Relaxed structures from a DFT study of Te on Ta's site at the top of the slip by 1/2[1-11] on (110) in Ta (Im-3m)

They can include metastable forms and reference structures, such as a clean host or a free molecule. Learned potentials proposed many of the starting structures, and made any amorphous part.

A guest at one site (Ta107Te), relaxed in r2SCAN with the slip held:
108
Lattice="7.6326 -5.3971 0 1.9081 10.7941 0 -1.4311 0 21.1746" pbc="T T T"
Ta 5.721 -4.044 1.083
Ta 1.912 -1.352 1.083
Ta 4.773 -1.352 1.095
Ta 7.629 -1.35 1.095
Ta 0.952 1.348 1.076
Ta 3.816 1.342 1.09
Ta 6.681 1.351 1.09
Ta 2.861 4.048 1.089
Ta 5.722 4.049 1.087
Ta 8.586 4.05 1.076
Ta 4.771 6.747 1.097
Ta 1.914 6.751 1.095
Ta 3.819 -2.7 3.43
Ta 6.68 -2.699 3.436
Ta 0 0.001 3.402
Ta 2.861 -0.001 3.43
Ta 5.724 -0.003 3.443
Ta 1.919 2.72 3.394
Ta 4.77 2.699 3.428
Ta 7.62 2.679 3.395
Ta 0.953 5.397 3.441
Ta 3.814 5.399 3.443
Ta 6.68 5.398 3.423
Ta 2.863 8.096 3.434
Ta 5.714 -4.038 5.733
Ta 1.917 -1.358 5.732
Ta 3.829 1.348 5.748
Ta 0.992 1.386 5.666
Ta 8.552 4.014 5.661
Ta 5.713 4.05 5.745
Ta 4.768 -1.351 5.768
Ta 7.63 -1.352 5.773
Ta 6.684 1.351 5.761
Ta 2.855 4.044 5.76
Ta 1.911 6.746 5.768
Ta 4.772 6.748 5.768
Te 0.004 -0.005 7.964
Ta 3.816 -2.703 8.122
Ta 6.685 -2.666 8.123
Ta 2.908 -0.02 8.083
Ta 5.733 0.01 8.134
Ta 1.923 2.703 8.112
Ta 4.769 2.702 8.093
Ta 7.618 2.701 8.107
Ta 0.951 5.401 8.132
Ta 3.804 5.39 8.131
Ta 6.636 5.412 8.078
Ta 2.857 8.058 8.117
Ta 1.418 0.022 10.54
Ta 8.114 5.387 10.54
Ta 5.264 -2.699 10.591
Ta 4.261 -0.007 10.598
Ta 7.139 0.01 10.609
Ta 3.349 2.699 10.599
Ta 6.197 2.689 10.595
Ta 0.495 2.78 10.623
Ta 2.405 5.379 10.607
Ta 5.281 5.403 10.592
Ta 1.414 8.012 10.615
Ta 4.275 8.105 10.588
Ta 3.333 -1.352 12.934
Ta 6.197 -1.355 12.946
Ta -0.485 1.337 12.914
Ta 2.38 1.342 12.936
Ta 5.238 1.352 12.938
Ta 4.301 4.05 12.936
Ta 7.158 4.053 12.93
Ta 0.475 6.747 12.948
Ta 6.211 6.747 12.933
Ta 3.343 6.754 12.944
Ta 2.395 9.452 12.912
Ta 1.432 4.05 12.95
Ta 4.294 -0.004 15.25
Ta 0.477 2.689 15.245
Ta 6.2 2.701 15.249
Ta 5.248 5.403 15.246
Ta 8.112 5.399 15.245
Ta 1.432 8.105 15.246
Ta 5.247 -2.705 15.255
Ta 1.429 -0.002 15.252
Ta 7.156 -0.004 15.257
Ta 3.344 2.696 15.251
Ta 2.385 5.399 15.257
Ta 4.29 8.103 15.254
Ta 6.203 -1.351 17.595
Ta 3.342 -1.348 17.593
Ta -0.472 1.349 17.588
Ta 2.391 1.353 17.59
Ta 5.249 1.35 17.595
Ta 1.427 4.046 17.595
Ta 4.291 4.049 17.592
Ta 7.153 4.046 17.586
Ta 0.474 6.745 17.596
Ta 3.336 6.747 17.594
Ta 6.2 6.745 17.59
Ta 2.385 9.444 17.589
Ta 5.249 -2.698 19.926
Ta 1.432 0.002 19.921
Ta 4.295 -0.002 19.936
Ta 7.157 0 19.929
Ta 0.477 2.698 19.925
Ta 3.339 2.697 19.929
Ta 6.202 2.699 19.921
Ta 2.385 5.398 19.935
Ta 5.245 5.396 19.924
Ta 8.108 5.397 19.918
Ta 1.431 8.095 19.925
Ta 4.293 8.096 19.93

A guest at one site (Ta107Te), relaxed in r2SCAN with the slip held:
108
Lattice="7.6326 -5.3971 0 1.9081 10.7941 0 -1.4311 0 21.1746" pbc="T T T"
Ta 5.727 -4.045 1.09
Ta 7.631 -1.35 1.09
Ta 1.909 -1.349 1.091
Ta 4.769 -1.35 1.065
Ta 0.955 1.349 1.083
Ta 3.814 1.348 1.088
Ta 6.679 1.35 1.089
Ta 8.578 4.033 1.062
Ta 2.873 4.063 1.063
Ta 5.725 4.05 1.091
Ta 1.908 6.745 1.089
Ta 4.77 6.746 1.092
Ta 3.819 -2.701 3.432
Ta 6.674 -2.693 3.413
Ta -0.02 -0.037 3.355
Ta 2.872 -0.005 3.412
Ta 5.721 0.001 3.43
Ta 1.932 2.734 3.355
Ta 4.773 2.696 3.424
Ta 7.634 2.705 3.432
Ta 0.945 5.401 3.426
Ta 3.81 5.392 3.432
Ta 6.674 5.401 3.427
Ta 2.869 8.091 3.427
Ta 3.881 1.342 5.749
Te 0.952 1.355 5.724
Ta 5.726 4.047 5.749
Ta 5.66 -4.042 5.751
Ta 1.94 -1.398 5.751
Ta 4.771 -1.35 5.752
Ta 7.598 -1.298 5.753
Ta 6.691 1.364 5.754
Ta 2.861 4.043 5.76
Ta 8.587 4.049 5.76
Ta 1.91 6.746 5.754
Ta 4.759 6.73 5.756
Ta 3.823 -2.693 8.096
Ta 6.663 -2.69 8.124
Ta 2.876 -0.01 8.122
Ta 5.724 -0.005 8.095
Ta 4.771 2.69 8.106
Ta 7.64 2.71 8.098
Ta 0.942 5.398 8.103
Ta 3.81 5.385 8.099
Ta 6.672 5.402 8.105
Ta 2.876 8.099 8.102
Ta -0.017 -0.042 8.151
Ta 1.924 2.74 8.153
Ta 5.251 -2.697 10.588
Ta 1.42 -0.011 10.588
Ta 4.291 0.002 10.583
Ta 7.153 0.002 10.586
Ta 0.487 2.708 10.59
Ta 3.355 2.701 10.612
Ta 6.212 2.702 10.58
Ta 2.378 5.387 10.582
Ta 5.238 5.392 10.583
Ta 8.088 5.396 10.611
Ta 1.441 8.104 10.581
Ta 4.299 8.094 10.585
Ta 3.339 -1.351 12.933
Ta 6.203 -1.346 12.933
Ta 2.38 1.342 12.944
Ta -0.472 1.356 12.942
Ta 5.243 1.352 12.926
Ta 1.432 4.046 12.936
Ta 4.291 4.05 12.941
Ta 7.155 4.044 12.938
Ta 0.478 6.747 12.927
Ta 3.339 6.744 12.928
Ta 6.208 6.746 12.928
Ta 2.384 9.446 12.938
Ta 5.246 -2.696 15.247
Ta 4.293 0.001 15.246
Ta 7.158 0.003 15.245
Ta 8.108 5.397 15.25
Ta 4.293 8.094 15.244
Ta 1.429 -0.003 15.251
Ta 0.477 2.701 15.253
Ta 3.343 2.7 15.253
Ta 6.203 2.698 15.253
Ta 2.385 5.396 15.252
Ta 5.245 5.395 15.251
Ta 1.432 8.092 15.25
Ta 3.339 -1.349 17.588
Ta 6.207 -1.349 17.586
Ta -0.481 1.348 17.59
Ta 5.249 1.348 17.596
Ta 2.384 1.351 17.588
Ta 1.436 4.048 17.59
Ta 4.294 4.049 17.59
Ta 7.154 4.046 17.586
Ta 0.478 6.745 17.587
Ta 3.339 6.75 17.593
Ta 6.2 6.746 17.586
Ta 2.38 9.444 17.591
Ta 5.243 -2.696 19.923
Ta 1.434 -0.002 19.923
Ta 4.293 -0.001 19.925
Ta 7.15 -0.005 19.928
Ta 0.476 2.694 19.92
Ta 3.341 2.693 19.928
Ta 6.206 2.701 19.927
Ta 2.384 5.394 19.928
Ta 5.246 5.404 19.928
Ta 8.109 5.4 19.918
Ta 1.435 8.098 19.93
Ta 4.292 8.098 19.926

A guest at one site (Ta107Te), relaxed in r2SCAN with the slip held:
108
Lattice="7.6326 -5.3971 0 1.9081 10.7941 0 -1.4311 0 21.1746" pbc="T T T"
Ta 0.979 1.388 1.025
Ta 8.563 4.01 1.022
Ta 5.722 -4.041 1.075
Ta 1.912 -1.356 1.075
Ta 4.764 -1.351 1.087
Ta 7.624 -1.343 1.086
Ta 3.818 1.344 1.085
Ta 6.679 1.352 1.084
Ta 2.861 4.045 1.084
Ta 5.724 4.054 1.086
Ta 1.916 6.738 1.085
Ta 4.775 6.747 1.088
Ta 3.815 -2.698 3.428
Ta 6.657 -2.637 3.434
Te 0 -0.005 3.405
Ta 2.916 0.001 3.43
Ta 5.732 0.017 3.431
Ta 1.919 2.712 3.43
Ta 4.772 2.697 3.432
Ta 7.623 2.688 3.431
Ta 0.955 5.397 3.436
Ta 3.809 5.38 3.43
Ta 6.623 5.399 3.432
Ta 2.883 8.033 3.433
Ta 4.775 -1.35 5.746
Ta 4.767 6.748 5.746
Ta 5.713 -4.041 5.766
Ta 1.915 -1.355 5.77
Ta 7.632 -1.353 5.759
Ta 3.822 1.341 5.757
Ta 0.972 1.369 5.803
Ta 6.683 1.353 5.758
Ta 2.861 4.042 5.757
Ta 8.563 4.03 5.808
Ta 5.722 4.054 5.757
Ta 1.912 6.75 5.761
Ta 3.817 -2.702 8.113
Ta 6.683 -2.698 8.101
Ta 0.002 0.006 8.108
Ta 2.863 -0.017 8.099
Ta 5.726 0.001 8.098
Ta 1.92 2.693 8.122
Ta 4.769 2.694 8.103
Ta 7.618 2.706 8.125
Ta 0.955 5.4 8.098
Ta 3.815 5.393 8.097
Ta 6.678 5.41 8.095
Ta 2.857 8.099 8.105
Ta 5.249 -2.702 10.586
Ta 1.43 0.001 10.59
Ta 4.292 0.001 10.58
Ta 7.156 -0.003 10.584
Ta 0.474 2.694 10.588
Ta 3.34 2.704 10.59
Ta 6.199 2.695 10.589
Ta 2.384 5.4 10.584
Ta 5.249 5.4 10.579
Ta 8.113 5.393 10.585
Ta 1.434 8.096 10.593
Ta 4.291 8.1 10.588
Ta 3.342 -1.346 12.932
Ta 6.202 -1.348 12.932
Ta -0.477 1.35 12.931
Ta 5.25 1.349 12.932
Ta 2.387 1.352 12.934
Ta 1.43 4.047 12.934
Ta 4.291 4.049 12.93
Ta 7.155 4.047 12.931
Ta 0.476 6.743 12.935
Ta 3.34 6.744 12.931
Ta 6.199 6.746 12.93
Ta 2.386 9.443 12.932
Ta 5.25 -2.697 15.246
Ta 1.429 0.002 15.244
Ta 4.295 0.001 15.25
Ta 7.159 0 15.246
Ta 0.479 2.699 15.246
Ta 3.339 2.698 15.246
Ta 6.201 2.697 15.245
Ta 5.245 5.396 15.243
Ta 8.105 5.397 15.245
Ta 1.429 8.095 15.248
Ta 4.294 8.095 15.246
Ta 2.386 5.397 15.253
Ta 3.342 -1.352 17.588
Ta 6.199 -1.352 17.592
Ta -0.479 1.345 17.584
Ta 2.385 1.342 17.591
Ta 5.249 1.353 17.591
Ta 1.43 4.045 17.592
Ta 4.291 4.054 17.589
Ta 7.154 4.05 17.583
Ta 6.2 6.748 17.585
Ta 0.482 6.751 17.592
Ta 3.341 6.75 17.589
Ta 2.388 9.443 17.586
Ta 5.246 -2.7 19.927
Ta 1.427 -0.005 19.926
Ta 4.291 0.001 19.929
Ta 7.154 0.001 19.928
Ta 0.486 2.713 19.901
Ta 3.338 2.698 19.926
Ta 6.191 2.686 19.901
Ta 2.387 5.396 19.932
Ta 5.253 5.4 19.927
Ta 8.109 5.398 19.922
Ta 1.434 8.099 19.929
Ta 4.295 8.093 19.907

A guest at one site (Ta107Te), relaxed in r2SCAN with the slip held:
108
Lattice="7.6326 -5.3971 0 1.9081 10.7941 0 -1.4311 0 21.1746" pbc="T T T"
Ta 5.662 -4.045 1.09
Ta 1.932 -1.414 1.087
Ta 4.77 -1.349 1.092
Ta 7.608 -1.285 1.091
Ta 3.879 1.347 1.086
Te 0.953 1.351 1.093
Ta 6.689 1.367 1.09
Ta 5.726 4.048 1.088
Ta 8.581 4.035 1.089
Ta 2.869 4.06 1.09
Ta 1.907 6.745 1.088
Ta 4.76 6.727 1.091
Ta 3.818 -2.696 3.434
Ta 6.672 -2.694 3.448
Ta 2.868 -0.006 3.446
Ta 5.724 -0.001 3.433
Ta 4.771 2.693 3.434
Ta 7.634 2.702 3.435
Ta 0.947 5.401 3.435
Ta 3.815 5.396 3.434
Ta 6.676 5.403 3.437
Ta 2.87 8.093 3.435
Ta -0.023 -0.034 3.492
Ta 1.931 2.728 3.494
Ta 6.676 1.349 5.748
Ta 1.908 6.745 5.75
Ta 5.727 -4.047 5.753
Ta 7.629 -1.354 5.751
Ta 1.91 -1.346 5.752
Ta 4.768 -1.349 5.773
Ta 0.954 1.349 5.755
Ta 3.815 1.351 5.752
Ta 5.726 4.048 5.752
Ta 8.58 4.035 5.777
Ta 2.869 4.061 5.776
Ta 4.773 6.746 5.75
Ta 3.816 -2.696 8.104
Ta 6.68 -2.7 8.103
Ta 0.005 -0.002 8.104
Ta 2.865 0.003 8.102
Ta 5.72 -0.002 8.103
Ta 1.909 2.702 8.106
Ta 4.771 2.699 8.099
Ta 7.633 2.701 8.099
Ta 0.944 5.394 8.098
Ta 3.814 5.393 8.1
Ta 6.681 5.399 8.098
Ta 2.866 8.094 8.098
Ta 5.247 -2.698 10.583
Ta 1.432 0.001 10.584
Ta 4.292 -0.001 10.586
Ta 7.156 -0.002 10.581
Ta 0.477 2.699 10.583
Ta 3.345 2.698 10.585
Ta 6.202 2.7 10.583
Ta 2.384 5.395 10.583
Ta 5.247 5.399 10.581
Ta 8.109 5.398 10.583
Ta 1.429 8.094 10.584
Ta 4.291 8.097 10.581
Ta 3.339 -1.35 12.929
Ta 6.205 -1.349 12.929
Ta 2.385 1.35 12.929
Ta 5.249 1.348 12.933
Ta -0.478 1.35 12.93
Ta 1.435 4.05 12.928
Ta 4.294 4.048 12.927
Ta 7.153 4.045 12.925
Ta 0.478 6.745 12.926
Ta 3.337 6.748 12.93
Ta 6.2 6.745 12.927
Ta 2.381 9.446 12.928
Ta 5.244 -2.696 15.244
Ta 1.432 -0.002 15.243
Ta 4.294 -0.001 15.243
Ta 7.153 -0.003 15.249
Ta 0.476 2.696 15.242
Ta 3.34 2.696 15.248
Ta 6.205 2.7 15.25
Ta 5.247 5.401 15.247
Ta 8.109 5.4 15.24
Ta 1.435 8.099 15.249
Ta 4.292 8.096 15.244
Ta 2.385 5.396 15.251
Ta 6.199 -1.352 17.591
Ta 3.339 -1.35 17.565
Ta -0.476 1.349 17.586
Ta 2.382 1.346 17.59
Ta 5.245 1.35 17.592
Ta 4.294 4.048 17.59
Ta 7.148 4.037 17.566
Ta 1.439 4.058 17.565
Ta 0.476 6.746 17.589
Ta 3.341 6.747 17.592
Ta 6.205 6.748 17.59
Ta 2.387 9.448 17.59
Ta 5.24 -2.691 19.914
Ta 1.442 -0.008 19.912
Ta 4.291 -0.001 19.928
Ta 7.147 0.003 19.923
Ta 0.498 2.73 19.866
Ta 3.341 2.692 19.922
Ta 6.202 2.704 19.924
Ta 2.383 5.392 19.923
Ta 5.245 5.404 19.924
Ta 8.088 5.367 19.865
Ta 1.439 8.093 19.922
Ta 4.296 8.094 19.93

A guest at one site (Ta107Te), relaxed in r2SCAN with the slip held:
108
Lattice="7.6326 -5.3971 0 1.9081 10.7941 0 -1.4311 0 21.1746" pbc="T T T"
Ta 5.729 -4.047 1.094
Ta 4.778 -1.357 1.106
Ta 7.631 -1.35 1.091
Ta 6.68 1.339 1.095
Ta 0.943 1.36 1.105
Ta 5.723 4.04 1.095
Ta 2.855 4.051 1.094
Ta 8.585 4.054 1.095
Ta 4.78 6.743 1.094
Ta 1.912 6.752 1.094
Ta 1.885 -1.377 1.151
Ta 3.836 1.378 1.153
Ta 3.819 -2.697 3.433
Ta 0.003 0.003 3.432
Ta 2.862 0 3.437
Ta 5.72 -0.005 3.432
Ta 1.907 2.698 3.432
Ta 7.632 2.697 3.436
Ta 0.953 5.4 3.43
Ta 3.817 5.398 3.432
Ta 6.679 5.395 3.432
Ta 6.68 -2.698 3.457
Ta 4.777 2.711 3.456
Ta 2.856 8.082 3.453
Ta 5.723 -4.051 5.755
Ta 4.773 -1.352 5.754
Ta 1.909 -1.344 5.756
Ta 7.634 -1.35 5.753
Ta 3.815 1.347 5.759
Ta 6.68 1.343 5.753
Ta 0.951 1.353 5.753
Ta 2.859 4.045 5.751
Ta 5.723 4.044 5.752
Ta 8.585 4.052 5.752
Ta 1.909 6.75 5.751
Ta 4.775 6.751 5.751
Ta 3.815 -2.698 8.101
Ta 6.678 -2.7 8.098
Ta 0.001 0.002 8.099
Ta 2.866 0.002 8.101
Ta 5.727 0 8.101
Ta 1.909 2.699 8.101
Ta 4.768 2.697 8.104
Ta 7.633 2.696 8.101
Ta 0.956 5.395 8.095
Ta 3.815 5.398 8.102
Ta 6.676 5.395 8.098
Ta 2.862 8.099 8.099
Ta 5.248 -2.697 10.582
Ta 1.428 -0.002 10.579
Ta 4.292 -0.002 10.581
Ta 7.158 0.002 10.582
Ta 0.478 2.698 10.579
Ta 3.34 2.695 10.581
Ta 6.201 2.701 10.579
Ta 2.387 5.396 10.578
Ta 5.246 5.399 10.585
Ta 8.108 5.397 10.579
Ta 1.433 8.097 10.577
Ta 4.293 8.095 10.579
Ta 3.343 -1.353 12.927
Ta 6.203 -1.346 12.926
Ta 2.384 1.344 12.925
Ta 5.249 1.345 12.929
Ta -0.48 1.352 12.926
Ta 1.426 4.043 12.93
Ta 4.292 4.044 12.929
Ta 7.154 4.054 12.927
Ta 3.343 6.749 12.929
Ta 6.2 6.747 12.927
Ta 0.478 6.751 12.928
Ta 2.386 9.447 12.921
Ta 5.246 -2.699 15.223
Ta 1.432 0 15.243
Ta 4.291 -0.003 15.248
Ta 7.155 0.002 15.248
Ta 0.475 2.697 15.248
Ta 3.346 2.712 15.227
Ta 6.202 2.7 15.244
Ta 2.384 5.396 15.248
Ta 8.114 5.402 15.248
Ta 1.425 8.083 15.224
Ta 4.295 8.096 15.248
Ta 5.248 5.394 15.25
Ta 2.409 1.377 17.529
Ta 2.365 9.416 17.527
Ta 3.35 -1.36 17.576
Ta 6.197 -1.35 17.587
Ta 5.249 1.343 17.585
Ta -0.484 1.357 17.574
Ta 4.289 4.042 17.587
Ta 1.422 4.051 17.586
Ta 7.154 4.058 17.585
Ta 3.347 6.743 17.586
Ta 6.203 6.747 17.59
Ta 0.479 6.754 17.586
Ta 5.247 -2.699 19.927
Te 1.431 0 19.927
Ta 4.357 -0.004 19.926
Ta 7.166 0.018 19.926
Ta 3.343 2.706 19.928
Ta 6.201 2.699 19.927
Ta 0.451 2.764 19.927
Ta 2.385 5.397 19.927
Ta 5.237 5.379 19.929
Ta 8.046 5.401 19.929
Ta 4.319 8.03 19.927
Ta 1.428 8.088 19.927
